Relaxed structures from a DFT study of gaseous FeI; name: iron monoiodide

They can include metastable forms and fragments. An ion may have rearranged or come apart. Learned potentials proposed many of the starting structures.

The neutral form of FeI (1 Fe and 1 I atoms, sextet), relaxed in ωB97X-D3(BJ):
2
pbc="F F F"
Fe 1.223 0.137 0.275
I -1.223 -0.137 -0.275

The cation of FeI (1 Fe and 1 I atoms, charge +1, quintet), relaxed in ωB97X-D3(BJ):
2
pbc="F F F"
Fe 1.148 0.111 0.26
I -1.148 -0.111 -0.26

The anion of FeI (1 Fe and 1 I atoms, charge -1, quintet), relaxed in ωB97X-D3(BJ):
2
pbc="F F F"
Fe 1.274 0.123 0.289
I -1.274 -0.123 -0.289
